Crystal record: Ta2Ni2Zn3 (C2/m)

Ta2Ni2Zn3 was derived from Hf2Ni2Zn3 (C2/m; itself a constructed crystal) by replacing Hf by Ta.

Structure relaxed by r2SCAN in the program VASP. Relaxed separately: the machine-learned potential MACE-MPA-0.

Computing times, on virtual CPUs of a shared Intel Xeon server
Method | k-points | One run
r2SCAN (VASP) | 11×11×7 | not given
r2SCAN (GPAW) | 11×11×7 | 15 min on 8 CPUs
MACE-MPA-0 | n/a | under 1 s on 1 CPU
PBEsol+DMFT (w2dynamics) | 10×10×6 | not given
One run is the wall time to compute the 7-atom cell from scratch, at fixed geometry with those k-points, plus any analysis of its bands, orbitals and charges, which differs between methods. DMFT's k-points and times are for primitive cells, which can have fewer atoms, and one run covers its bands and all the iterations of its loop.

The properties listed below are for a state with no moment on Ni. The density of states is a broadened average over interpolated bands, and can be 20% or more from the value at the Fermi level itself.

Monoclinic, C2/m (No. 12), with a = 8.789 Å, b = 3.921 Å, c = 6.096 Å, β = 112.1°
Ni 4i (0.648, 0, 0.198)
Zn 2a (0, 0, 0), 4i (0.117, 0, 0.439)
Ta 4i (0.349, 0, 0.212)

Method | Formation energy (eV/atom) | Volume per atom (Å³) | Bulk modulus (GPa) | Density of states at E_F (states/eV per atom)
r2SCAN | −0.125 | 13.91 | n/a | 0.56
MACE-MPA-0 | −0.118 | 14.29 | 137 | n/a

It has no band gap in r2SCAN, and the states at the Fermi level are mainly Ta d and Ni d. Dynamical mean-field theory (PBEsol+DMFT in w2dynamics; U = 8.5 eV and J = 0.93 eV on Ni d) describes the paramagnet at 600 K. Such results depend on U and J. The paramagnet is a Fermi liquid. It has a mass enhancement of 1.1 and no large unscreened d moment.

At 0 K, MACE-MPA-0 finds no imaginary vibration in a supercell of 56 atoms.